Relaxed surfaces of LaSc18Hf5N24 (P-3m1)

Miller indices refer to the conventional cell with roughly a = 6.4 Å, c = 15.8 Å. A slab's termination, or an adsorbate's site, needn't be the most stable one. Unless it was free, the lattice is the bulk crystal's, which may come from another functional.

A (01-12) slab with Hf5LaN12Sc6 beyond the crystal's formula (Hf15La3N60Sc42), relaxed in r2SCAN:
120
Lattice="6.4157 0 0 0 19.2546 0 0 0 24.777" pbc="T T F"
La 0 19.244 7.378
N 1.685 1.727 7.824
N 4.731 1.727 7.824
N 1.694 17.499 7.841
N 4.721 17.499 7.841
Hf 3.208 3.254 7.925
N 1.577 4.901 7.896
N 4.838 4.901 7.896
N 1.608 8.052 7.935
N 4.807 8.052 7.935
N 1.606 11.206 7.927
N 4.809 11.206 7.927
N 1.586 14.358 7.901
N 4.829 14.358 7.901
Sc 0 3.313 7.975
Hf 0 6.467 8.04
Sc 3.208 6.464 8.006
Sc 0 9.627 8.019
Hf 0 12.788 8.037
Sc 3.208 12.793 7.994
Sc 0 15.934 7.968
Hf 3.208 15.984 8.004
Sc 3.208 19.238 7.965
Hf 3.208 9.626 8.057
N 3.208 3.241 9.931
Sc 1.562 1.57 10.08
Sc 4.853 1.57 10.08
N 0 3.224 10.101
N 0 6.455 10.122
N 3.208 9.633 10.138
N 0 12.812 10.109
N 3.208 12.817 10.132
N 0 16.014 10.085
N 3.208 16.003 10.077
Sc 1.575 17.642 10.093
Sc 4.841 17.642 10.093
N 0 19.228 10.067
N 3.208 19.237 10.051
Sc 1.599 4.855 10.171
Sc 4.817 4.855 10.171
N 3.208 6.445 10.152
Sc 1.606 8.043 10.215
Sc 4.81 8.043 10.215
N 0 9.633 10.159
Sc 1.604 11.222 10.206
Sc 4.811 11.222 10.206
Sc 1.606 14.409 10.173
Sc 4.809 14.409 10.173
N 1.619 17.601 12.331
N 4.797 17.601 12.331
Hf 0 19.201 12.342
Sc 3.208 19.205 12.34
N 1.503 1.463 12.351
N 4.913 1.463 12.351
Sc 0 3.207 12.389
La 3.208 3.207 12.389
N 1.503 4.95 12.426
N 4.913 4.95 12.426
Hf 0 6.466 12.435
Sc 3.208 6.463 12.437
N 1.619 8.067 12.446
N 4.797 8.067 12.446
Sc 0 9.643 12.425
Hf 3.208 9.641 12.426
N 1.603 11.238 12.409
N 4.813 11.238 12.409
Hf 0 12.834 12.389
Sc 3.208 12.834 12.389
N 1.603 14.429 12.368
N 4.813 14.429 12.368
Sc 0 16.025 12.352
Hf 3.208 16.027 12.351
Sc 1.599 1.558 14.606
Sc 4.817 1.558 14.606
Sc 1.606 11.259 14.604
Sc 4.809 11.259 14.604
N 3.208 12.851 14.645
Sc 1.604 14.446 14.571
Sc 4.811 14.446 14.571
N 0 16.035 14.618
N 3.208 16.035 14.639
Sc 1.606 17.624 14.562
Sc 4.81 17.624 14.562
N 3.208 19.223 14.625
N 0 3.19 14.676
Sc 1.562 4.843 14.697
Sc 4.853 4.843 14.697
N 0 6.44 14.71
N 3.208 6.431 14.726
Sc 1.575 8.026 14.684
Sc 4.841 8.026 14.684
N 0 9.653 14.692
N 3.208 9.664 14.7
N 0 12.855 14.668
N 0 19.212 14.655
N 3.208 3.172 14.846
Hf 0 12.879 16.74
Hf 3.208 16.041 16.72
Hf 0 19.201 16.737
Sc 0 3.101 16.802
Sc 3.208 6.43 16.812
Sc 0 9.734 16.809
Hf 3.208 9.683 16.773
Sc 3.208 12.875 16.783
N 1.606 14.462 16.85
N 4.809 14.462 16.85
Sc 0 16.041 16.758
N 1.608 17.615 16.842
N 4.807 17.615 16.842
Sc 3.208 19.204 16.771
N 1.577 1.512 16.881
N 4.838 1.512 16.881
Hf 3.208 3.159 16.852
N 1.694 8.169 16.936
N 4.721 8.169 16.936
N 1.586 11.31 16.877
N 4.829 11.31 16.877
N 1.685 4.686 16.953
N 4.731 4.686 16.953
La 0 6.424 17.399

A (01-12) slab with Hf10La2N22Sc12 beyond the crystal's formula (Hf30La6N118Sc84), relaxed in r2SCAN:
238
Lattice="12.8314 0 0 0 19.2546 0 0 0 24.777" pbc="T T F"
La 0.017 19.231 7.385
La 6.425 19.223 7.378
N 1.693 1.723 7.822
N 4.751 1.747 7.824
N 11.157 1.712 7.835
N 8.1 1.757 7.803
N 1.699 17.495 7.842
N 4.727 17.497 7.84
N 8.117 17.497 7.842
N 11.14 17.493 7.845
Hf 9.714 3.166 7.898
Hf 3.19 3.265 7.931
N 1.583 4.897 7.898
N 4.855 4.914 7.879
N 11.245 4.893 7.879
N 8.01 8.037 7.915
N 11.212 8.046 7.934
N 1.604 8.054 7.933
N 4.813 8.05 7.941
N 1.604 11.206 7.93
N 4.805 11.211 7.926
N 8.021 11.209 7.926
N 11.222 11.206 7.925
N 1.586 14.355 7.903
N 4.829 14.359 7.901
N 8.004 14.358 7.903
N 11.246 14.356 7.901
Sc 6.335 3.241 7.955
Sc 0.033 3.314 7.984
Hf 0.015 6.461 8.046
Sc 3.177 6.462 8.015
Sc 9.696 6.525 7.981
Hf 6.312 6.565 8.021
Sc 12.829 9.622 8.02
Sc 6.419 9.659 8.022
Sc 3.209 12.792 7.994
Hf 6.415 12.794 8.038
Sc 9.623 12.794 7.996
Hf 12.829 12.784 8.037
Sc 0.001 15.931 7.97
Sc 6.42 15.931 7.971
Hf 3.212 15.984 8.003
Hf 9.627 15.973 8.009
Sc 3.212 19.24 7.965
Sc 9.632 19.19 7.971
Hf 3.191 9.635 8.061
Hf 9.617 9.646 8.058
N 3.209 3.244 9.933
N 9.627 3.238 9.91
N 3.213 19.235 10.049
Sc 1.567 1.569 10.088
Sc 4.849 1.564 10.091
Sc 7.986 1.578 10.068
Sc 11.28 1.557 10.1
N 0.005 3.219 10.108
N 6.417 3.228 10.084
N 9.62 6.443 10.136
N 6.401 6.47 10.115
N 12.829 6.455 10.127
N 3.2 9.64 10.141
N 9.621 9.635 10.138
N 0 12.812 10.11
N 3.206 12.818 10.132
N 6.415 12.816 10.111
N 9.624 12.817 10.133
N 0.003 16.01 10.085
N 3.211 16.001 10.076
N 6.418 16.013 10.085
N 9.627 15.999 10.083
Sc 1.578 17.643 10.096
Sc 4.846 17.643 10.093
Sc 7.994 17.641 10.099
Sc 11.261 17.638 10.101
N 0.006 19.22 10.067
N 6.421 19.228 10.061
N 9.628 19.228 10.053
Sc 11.224 4.849 10.159
Sc 1.596 4.855 10.182
Sc 4.822 4.86 10.165
Sc 8.006 4.862 10.209
N 3.201 6.449 10.157
Sc 1.601 8.042 10.22
Sc 8.018 8.037 10.2
Sc 11.226 8.045 10.218
Sc 4.798 8.055 10.227
N 6.412 9.642 10.16
N 12.829 9.635 10.16
Sc 1.6 11.221 10.208
Sc 4.811 11.224 10.206
Sc 8.017 11.224 10.209
Sc 11.224 11.22 10.206
Sc 1.607 14.409 10.173
Sc 4.812 14.409 10.175
Sc 8.023 14.408 10.177
Sc 11.227 14.406 10.176
N 4.916 1.464 12.347
N 7.921 1.466 12.347
N 1.625 17.597 12.325
N 4.801 17.6 12.327
N 8.037 17.601 12.331
N 11.216 17.599 12.339
Sc 3.211 19.203 12.341
Hf 6.423 19.204 12.342
Sc 9.623 19.203 12.343
N 1.505 1.46 12.358
N 11.332 1.461 12.369
Sc 0.001 3.21 12.389
La 3.208 3.207 12.389
Sc 6.414 3.203 12.388
La 9.624 3.207 12.389
N 1.5 4.949 12.43
N 11.326 4.947 12.43
N 4.911 4.954 12.419
N 7.915 4.952 12.408
Sc 3.205 6.465 12.436
Hf 6.407 6.476 12.427
Sc 9.624 6.464 12.434
Hf 12.824 6.464 12.435
N 1.615 8.068 12.45
N 8.031 8.069 12.438
N 11.21 8.067 12.446
Hf 3.206 9.643 12.426
Sc 6.414 9.645 12.422
Hf 9.618 9.641 12.421
Sc 12.828 9.643 12.424
N 1.6 11.238 12.411
N 4.811 11.241 12.41
N 8.019 11.239 12.409
N 11.228 11.238 12.409
Hf 0.001 12.834 12.388
Sc 3.208 12.834 12.389
Hf 6.415 12.834 12.389
Sc 9.624 12.834 12.389
N 1.605 14.427 12.367
N 4.815 14.429 12.366
N 8.019 14.429 12.368
N 11.228 14.429 12.368
Sc 0.002 16.022 12.355
Hf 3.21 16.025 12.351
Sc 6.419 16.025 12.353
Hf 9.629 16.027 12.356
Hf 0.009 19.191 12.351
N 4.791 8.07 12.452
Sc 1.618 17.613 14.55
Sc 1.594 1.553 14.612
Sc 4.82 1.559 14.595
Sc 8.023 1.564 14.618
Sc 11.241 1.552 14.568
Sc 1.604 11.258 14.603
Sc 4.809 11.259 14.604
Sc 8.021 11.262 14.601
Sc 11.224 11.259 14.6
N 3.21 12.849 14.645
N 9.623 12.85 14.644
Sc 1.605 14.444 14.571
Sc 4.815 14.447 14.569
Sc 8.023 14.447 14.571
Sc 11.23 14.444 14.568
N 0.004 16.026 14.617
N 3.216 16.028 14.636
N 6.418 16.033 14.617
N 9.626 16.032 14.639
Sc 4.815 17.626 14.557
Sc 8.021 17.623 14.559
Sc 11.229 17.631 14.577
N 3.214 19.219 14.62
N 6.418 19.213 14.65
N 9.627 19.224 14.641
N 6.411 3.194 14.669
N 12.83 3.185 14.693
Sc 1.566 4.849 14.686
Sc 4.849 4.844 14.689
Sc 11.261 4.835 14.709
Sc 7.967 4.856 14.677
N 3.203 6.432 14.728
N 6.409 6.447 14.71
N 9.619 6.439 14.724
N 12.826 6.44 14.716
Sc 1.57 8.025 14.684
Sc 4.838 8.025 14.681
Sc 7.986 8.03 14.676
Sc 11.253 8.027 14.678
N 3.205 9.667 14.701
N 6.413 9.658 14.692
N 9.62 9.669 14.694
N 12.829 9.655 14.692
N 0.001 12.852 14.666
N 6.416 12.856 14.667
N 0.014 19.198 14.662
N 3.207 3.169 14.844
N 9.62 3.175 14.867
Hf 0.001 12.873 16.739
Hf 6.418 12.884 16.74
Hf 3.225 16.032 16.716
Hf 9.63 16.021 16.719
Hf 6.4 19.207 16.731
Hf 3.226 3.148 16.846
Sc 6.383 3.099 16.793
Sc 0.081 3.172 16.822
Sc 3.204 6.428 16.812
Sc 9.615 6.478 16.806
Hf 3.204 9.684 16.774
Sc 6.415 9.737 16.807
Hf 9.62 9.695 16.768
Sc 12.827 9.737 16.806
Sc 3.207 12.875 16.783
Sc 9.625 12.874 16.781
N 4.811 14.462 16.847
Sc 6.418 16.045 16.757
Sc 12.828 16.008 16.755
N 1.603 17.618 16.836
N 4.811 17.613 16.844
N 8.035 17.622 16.843
Hf 0.104 19.103 16.756
Sc 9.551 19.142 16.796
Sc 3.239 19.206 16.762
N 1.56 1.5 16.898
N 4.833 1.516 16.879
N 8.002 1.52 16.898
Hf 9.533 3.247 16.879
N 8.09 4.701 16.942
N 1.689 8.17 16.937
N 4.716 8.173 16.935
N 8.107 8.175 16.932
N 11.13 8.171 16.935
N 1.587 11.309 16.876
N 4.829 11.312 16.874
N 8.001 11.311 16.876
N 11.243 11.31 16.874
N 1.611 14.457 16.851
N 8.025 14.462 16.852
N 11.226 14.459 16.851
N 11.237 17.631 16.862
N 1.664 4.667 16.953
N 4.722 4.69 16.955
N 11.147 4.656 16.974
La 6.399 6.436 17.392
La 12.822 6.444 17.399

A (01-12) slab with Hf10La2N22Sc12 beyond the crystal's formula (Hf30La6N118Sc84), relaxed in r2SCAN:
238
Lattice="12.8314 0 0 0 19.2546 0 0 0 24.777" pbc="T T F"
La 6.399 0.001 7.383
La 12.822 0.009 7.377
N 1.681 1.728 7.82
N 4.727 1.731 7.823
N 8.1 1.732 7.824
N 11.14 1.727 7.82
N 1.677 17.481 7.84
N 4.712 17.503 7.837
N 8.099 17.51 7.847
N 11.138 17.46 7.82
Hf 3.205 3.255 7.924
Hf 9.621 3.267 7.928
N 1.579 4.9 7.898
N 4.84 4.903 7.9
N 7.992 4.904 7.897
N 11.254 4.901 7.898
N 1.614 8.048 7.938
N 11.226 8.05 7.937
N 4.81 8.051 7.941
N 8.028 8.052 7.939
N 1.603 11.206 7.932
N 4.814 11.201 7.929
N 8.032 11.211 7.928
N 11.239 11.222 7.913
N 1.571 14.344 7.885
N 4.823 14.36 7.901
N 8.013 14.365 7.885
Sc 0.08 15.998 7.943
Sc 9.617 0.032 7.966
Sc 6.416 3.317 7.976
Sc 12.829 3.316 7.976
Hf 0.001 6.461 8.043
Sc 3.209 6.464 8.01
Hf 6.42 6.472 8.043
Sc 9.626 6.464 8.012
Sc 6.42 9.631 8.025
Sc 12.829 9.594 8.025
Hf 0.105 12.69 8.015
Sc 9.553 12.731 7.97
Sc 3.24 12.793 8.003
Hf 6.402 12.791 8.044
Sc 6.383 15.929 7.973
Hf 3.224 15.972 8.009
Hf 9.534 16.063 7.976
Sc 3.204 19.235 7.962
Hf 3.226 9.618 8.063
Hf 9.629 9.608 8.063
N 3.207 3.243 9.93
N 9.622 3.247 9.932
N 3.204 19.238 10.047
N 9.619 19.246 10.047
Sc 1.559 1.569 10.079
Sc 4.849 1.569 10.079
Sc 7.975 1.576 10.084
Sc 11.267 1.572 10.083
N 0 3.224 10.101
N 6.414 3.228 10.101
N 0.003 6.451 10.124
N 6.417 6.457 10.126
N 3.216 9.627 10.143
N 9.627 9.631 10.143
N 0.01 12.802 10.099
N 3.214 12.812 10.136
N 6.417 12.813 10.115
N 9.626 12.819 10.119
N 3.206 16.001 10.078
N 6.41 16.019 10.086
N 9.612 16.012 10.065
N 12.828 16.01 10.066
Sc 1.577 17.645 10.097
Sc 4.836 17.642 10.094
Sc 11.251 17.632 10.076
Sc 7.981 17.651 10.105
N 6.409 19.235 10.064
N 12.828 19.226 10.06
Sc 1.599 4.853 10.173
Sc 4.819 4.856 10.172
Sc 8.016 4.858 10.175
Sc 11.233 4.855 10.175
N 3.211 6.443 10.155
N 9.624 6.444 10.157
Sc 1.608 8.041 10.22
Sc 4.816 8.044 10.222
Sc 8.026 8.046 10.222
Sc 11.227 8.043 10.224
N 0.005 9.625 10.162
N 6.419 9.631 10.166
Sc 1.614 11.212 10.219
Sc 4.817 11.223 10.213
Sc 8.021 11.22 10.215
Sc 11.229 11.23 10.194
Sc 1.598 14.403 10.164
Sc 4.812 14.407 10.182
Sc 8.029 14.41 10.163
Sc 11.223 14.41 10.203
N 1.501 1.463 12.347
N 7.915 1.465 12.349
N 11.328 1.463 12.347
N 11.228 14.428 12.349
Hf 3.203 16.027 12.347
Hf 9.615 16.029 12.348
Sc 12.829 16.026 12.347
N 1.616 17.6 12.326
N 4.793 17.603 12.329
N 8.028 17.604 12.331
N 11.209 17.599 12.319
Sc 3.203 19.207 12.339
Hf 6.413 19.204 12.338
Sc 9.624 19.206 12.335
Hf 12.827 19.199 12.335
N 4.91 1.465 12.351
Sc 0.001 3.203 12.388
La 3.208 3.207 12.389
Sc 6.415 3.21 12.389
La 9.624 3.207 12.389
N 1.505 4.948 12.426
N 11.332 4.948 12.428
N 4.914 4.95 12.43
N 7.919 4.95 12.43
Hf 0.003 6.464 12.439
Sc 3.212 6.461 12.438
Hf 6.42 6.468 12.442
Sc 9.623 6.462 12.442
N 1.623 8.065 12.448
N 11.219 8.064 12.446
Sc 0 9.642 12.425
Hf 3.212 9.641 12.43
Sc 6.418 9.641 12.43
Hf 9.632 9.639 12.429
N 1.607 11.235 12.413
N 4.816 11.24 12.418
N 8.019 11.24 12.428
N 11.231 11.238 12.408
Hf 0 12.827 12.384
Sc 3.208 12.834 12.389
Hf 6.415 12.841 12.393
Sc 9.624 12.834 12.389
N 1.6 14.428 12.359
N 4.809 14.433 12.364
N 8.016 14.43 12.369
Sc 6.416 16.026 12.352
N 4.799 8.068 12.451
N 8.038 8.068 12.458
Sc 1.597 1.558 14.605
Sc 4.817 1.56 14.604
Sc 8.014 1.558 14.602
Sc 11.231 1.556 14.602
Sc 1.604 11.261 14.595
Sc 4.818 11.265 14.613
Sc 8.025 11.257 14.574
Sc 11.218 11.258 14.614
N 3.202 12.856 14.641
Sc 1.598 14.445 14.564
Sc 8.018 14.437 14.583
Sc 11.226 14.448 14.562
Sc 4.802 14.456 14.558
N 3.199 16.041 14.634
N 6.411 16.043 14.615
N 9.62 16.037 14.634
N 12.828 16.037 14.611
Sc 1.599 17.624 14.555
Sc 4.808 17.627 14.557
Sc 8.021 17.625 14.553
Sc 11.221 17.622 14.555
N 3.204 19.225 14.622
N 9.623 19.224 14.62
N 0.002 3.185 14.676
N 6.416 3.189 14.676
Sc 1.566 4.844 14.698
Sc 4.857 4.844 14.699
Sc 7.98 4.841 14.694
Sc 11.272 4.837 14.693
N 0.007 6.432 14.713
N 3.212 6.429 14.73
N 6.419 6.441 14.718
N 9.628 6.422 14.73
Sc 1.58 8.026 14.683
Sc 4.838 8.022 14.68
Sc 7.996 8.036 14.701
Sc 11.266 8.017 14.672
N 0.006 9.649 14.691
N 3.21 9.667 14.699
N 6.419 9.658 14.711
N 9.635 9.656 14.712
N 9.621 12.849 14.658
N -0.001 12.854 14.662
N 6.406 12.866 14.678
N 6.412 19.217 14.653
N 12.83 19.211 14.651
N 3.209 3.17 14.847
N 9.625 3.167 14.845
Hf 0.013 12.877 16.733
Hf 3.19 16.05 16.714
Hf 9.618 16.06 16.714
Hf 6.415 19.207 16.734
Hf 12.827 19.196 16.734
Sc 0 3.096 16.801
Sc 6.418 3.097 16.801
Hf 9.626 3.146 16.849
Sc 3.212 6.433 16.815
Sc 9.63 6.381 16.811
Hf 9.713 9.605 16.801
Sc 0.032 9.739 16.804
Hf 3.191 9.696 16.768
Sc 6.336 9.67 16.834
Sc 3.176 12.874 16.775
Sc 9.694 12.937 16.807
Hf 6.311 12.978 16.762
N 1.602 14.467 16.848
N 4.812 14.462 16.845
N 11.215 14.457 16.849
Sc 12.827 16.036 16.752
Sc 6.419 16.074 16.752
N 1.606 17.616 16.836
N 4.802 17.62 16.839
N 8.021 17.618 16.84
N 11.219 17.616 16.838
Sc 3.207 19.204 16.767
Sc 9.622 19.204 16.765
N 1.576 1.51 16.877
N 4.837 1.513 16.879
N 7.993 1.513 16.879
N 11.255 1.51 16.88
Hf 3.211 3.159 16.853
N 1.703 8.165 16.94
N 4.739 8.187 16.937
N 11.149 8.158 16.93
N 1.592 11.307 16.876
N 4.845 11.324 16.892
N 11.234 11.303 16.892
N 8.008 14.446 16.864
N 1.689 4.682 16.954
N 4.735 4.685 16.957
N 8.107 4.686 16.957
N 11.147 4.681 16.953
N 8.109 8.207 16.957
La 0.017 6.412 17.394
La 6.425 6.404 17.4

A (01-12) slab with Hf8La2N24Sc12 beyond the crystal's formula (Hf28La6N120Sc84), relaxed in r2SCAN:
238
Lattice="12.8314 0 0 0 19.2546 0 0 0 24.777" pbc="T T F"
La 6.418 19.245 7.343
La 12.829 19.245 7.343
N 1.678 1.7 7.828
N 4.738 1.7 7.828
N 8.102 1.715 7.83
N 11.145 1.715 7.83
N 8.11 17.511 7.843
N 11.137 17.511 7.843
Hf 3.208 3.237 7.929
Hf 9.624 3.282 7.92
N 1.613 4.848 7.894
N 4.803 4.848 7.894
N 7.987 4.865 7.897
N 11.26 4.865 7.897
N 1.632 8.04 7.934
N 4.783 8.04 7.934
N 1.632 11.22 7.925
N 4.784 11.22 7.925
Sc 9.624 12.654 7.939
N 1.623 14.412 7.901
N 4.793 14.412 7.901
N 7.996 14.396 7.899
N 11.251 14.396 7.899
N 1.687 17.525 7.852
N 4.729 17.525 7.852
Sc 0.003 3.294 7.977
Sc 6.413 3.294 7.977
Hf 0.015 6.448 8.031
Sc 3.208 6.446 7.997
Hf 6.401 6.448 8.031
Sc 9.624 6.602 7.951
N 7.855 7.897 7.972
N 11.392 7.897 7.972
Hf 3.208 9.633 8.035
Sc 6.527 9.631 7.961
Sc 12.72 9.631 7.961
N 7.854 11.366 7.962
N 11.393 11.366 7.962
Hf 0.019 12.807 8.032
Sc 3.208 12.814 7.99
Hf 6.396 12.807 8.032
Sc 0.008 15.951 7.969
Hf 3.208 16.001 8.015
Sc 6.407 15.951 7.969
Hf 9.624 15.958 7.969
Sc 3.208 19.237 7.977
Sc 9.624 19.245 7.966
N 3.208 3.223 9.939
N 9.624 3.256 9.93
N 9.624 15.991 10.047
Sc 1.563 1.564 10.085
Sc 4.853 1.564 10.085
Sc 7.979 1.568 10.078
Sc 11.268 1.568 10.078
N 6.418 3.215 10.104
N 12.83 3.215 10.104
Sc 8.019 4.867 10.149
Sc 11.228 4.867 10.149
N 0.012 6.442 10.128
N 3.208 6.439 10.148
N 6.404 6.442 10.128
N 9.624 6.475 10.115
Sc 8.07 8.095 10.122
Sc 11.177 8.095 10.122
N 3.208 9.632 10.123
N 6.435 9.636 10.13
N 12.812 9.636 10.13
Sc 8.066 11.177 10.121
Sc 11.181 11.177 10.121
N 0.009 12.831 10.127
N 3.208 12.825 10.137
N 6.406 12.831 10.127
N 9.624 12.791 10.102
Sc 8.02 14.391 10.14
Sc 11.227 14.391 10.14
N 0 16.02 10.092
N 3.208 16.02 10.095
N 6.416 16.02 10.092
Sc 1.576 17.646 10.104
Sc 4.84 17.646 10.104
Sc 7.987 17.645 10.073
Sc 11.26 17.645 10.073
N 3.208 19.234 10.067
N 6.423 19.224 10.092
N 9.624 19.236 10.055
N 12.824 19.224 10.092
Sc 1.604 4.837 10.17
Sc 4.811 4.837 10.17
Sc 1.598 8.048 10.186
Sc 4.818 8.048 10.186
Sc 1.595 11.225 10.182
Sc 4.82 11.225 10.182
Sc 1.612 14.423 10.183
Sc 4.804 14.423 10.183
N 9.624 9.636 10.347
Hf 9.624 16.023 12.336
N 8.033 17.596 12.332
N 11.214 17.596 12.332
N 1.498 1.459 12.359
N 4.918 1.459 12.359
N 7.926 1.454 12.366
N 11.321 1.454 12.366
La 3.208 3.207 12.389
Sc 6.42 3.207 12.389
La 9.624 3.207 12.389
Sc 12.827 3.207 12.389
N 1.498 4.954 12.418
N 4.918 4.954 12.418
N 7.926 4.959 12.411
N 11.321 4.959 12.411
Sc 3.208 6.465 12.419
Hf 6.423 6.468 12.421
Sc 9.624 6.477 12.425
Hf 12.824 6.468 12.421
N 1.613 8.069 12.425
N 4.803 8.069 12.425
N 8.033 8.071 12.446
N 11.214 8.071 12.446
Hf 3.208 9.642 12.403
Sc 6.428 9.646 12.411
Hf 9.624 9.645 12.441
Sc 12.82 9.646 12.411
N 1.598 11.237 12.4
N 4.818 11.237 12.4
N 8.018 11.248 12.414
N 11.23 11.248 12.414
Sc 3.208 12.834 12.389
Hf 6.423 12.834 12.389
Sc 9.624 12.834 12.389
Hf 12.824 12.834 12.389
N 1.598 14.431 12.377
N 4.818 14.431 12.377
N 8.018 14.42 12.363
N 11.23 14.42 12.363
Hf 3.208 16.026 12.374
Sc 6.428 16.022 12.366
Sc 12.82 16.022 12.366
N 1.613 17.598 12.352
N 4.803 17.598 12.352
Sc 3.208 19.203 12.358
Hf 6.423 19.2 12.356
Sc 9.624 19.191 12.352
Hf 12.824 19.2 12.356
N 9.624 16.032 14.43
Sc 8.019 1.546 14.628
Sc 11.228 1.546 14.628
Sc 1.604 1.577 14.607
Sc 4.811 1.577 14.607
Sc 1.612 11.244 14.594
Sc 4.804 11.244 14.594
Sc 8.02 11.277 14.637
Sc 11.227 11.277 14.637
N 0.009 12.837 14.65
N 3.208 12.842 14.64
N 6.406 12.837 14.65
Sc 1.595 14.443 14.595
Sc 4.82 14.443 14.595
N 6.435 16.032 14.647
N 12.812 16.032 14.647
Sc 1.598 17.619 14.591
Sc 4.818 17.619 14.591
N 0.012 19.225 14.649
N 3.208 19.228 14.629
N 6.404 19.225 14.649
N 6.418 3.198 14.673
N 12.83 3.198 14.673
Sc 1.563 4.849 14.692
Sc 4.853 4.849 14.692
Sc 7.979 4.845 14.699
Sc 11.268 4.845 14.699
N 3.208 6.433 14.71
N 6.423 6.444 14.685
N 9.624 6.431 14.722
N 12.824 6.444 14.685
Sc 1.576 8.022 14.673
Sc 4.84 8.022 14.673
Sc 7.987 8.023 14.704
Sc 11.26 8.023 14.704
N 0 9.648 14.685
N 3.208 9.648 14.682
N 6.416 9.648 14.685
N 9.624 9.676 14.73
N 9.624 12.876 14.675
Sc 8.066 14.491 14.656
Sc 11.181 14.491 14.656
N 3.208 16.036 14.654
Sc 8.07 17.573 14.655
Sc 11.177 17.573 14.655
N 9.624 19.193 14.662
N 3.208 3.19 14.838
N 9.624 3.158 14.847
Hf 0.019 12.861 16.745
Hf 6.396 12.861 16.745
Hf 3.208 16.035 16.742
Hf 0.015 19.219 16.746
Hf 6.401 19.219 16.746
Sc 0.003 3.12 16.8
Sc 6.413 3.12 16.8
Hf 3.208 3.176 16.848
Sc 3.208 6.431 16.8
Sc 9.624 6.422 16.811
Sc 0.008 9.717 16.808
Hf 3.208 9.667 16.762
Sc 6.407 9.717 16.808
Hf 9.624 9.71 16.808
Sc 3.208 12.854 16.787
Sc 9.624 13.014 16.838
N 7.854 14.302 16.815
N 11.393 14.302 16.815
Sc 6.527 16.037 16.816
Sc 12.72 16.037 16.816
N 1.632 17.627 16.843
N 4.783 17.627 16.843
N 7.855 17.771 16.805
N 11.392 17.771 16.805
Sc 9.624 19.066 16.826
Sc 3.208 19.221 16.78
N 7.987 1.548 16.88
N 11.26 1.548 16.88
N 1.613 1.565 16.883
N 4.803 1.565 16.883
Hf 9.624 3.132 16.857
N 1.678 4.713 16.949
N 4.738 4.713 16.949
N 8.102 4.698 16.947
N 11.145 4.698 16.947
N 1.687 8.143 16.925
N 4.729 8.143 16.925
N 8.11 8.156 16.934
N 11.137 8.156 16.934
N 1.623 11.255 16.876
N 4.793 11.255 16.876
N 7.996 11.272 16.878
N 11.251 11.272 16.878
N 1.632 14.448 16.852
N 4.784 14.448 16.852
La 6.418 6.423 17.434
La 12.829 6.423 17.434
